Relaxed crystal structures

Fe6GeSi (P4/mmm), relaxed in r2SCAN:
{"group": "P4/mmm", "cell": {"a": 4.167, "c": 5.363}, "sites": [["Fe", "1a", 0, 0, 0], ["Fe", "1d", 0.5, 0.5, 0.5], ["Fe", "4i", 0, 0.5, 0.2419], ["Ge", "1b", 0, 0, 0.5], ["Si", "1c", 0.5, 0.5, 0]]}

Fe4Co5Ge (C2/m), relaxed in r2SCAN:
{"group": "C2/m", "cell": {"a": 12.079, "b": 4.027, "c": 4.936, "beta": 105.7}, "sites": [["Co", "2a", 0, 0, 0], ["Fe", "4i", 0.1993, 0, 0.3014], ["Fe", "4i", 0.3995, 0, 0.1013], ["Co", "4i", 0.2023, 0, 0.8041], ["Co", "4i", 0.3981, 0, 0.6021], ["Ge", "2c", 0, 0, 0.5]]}
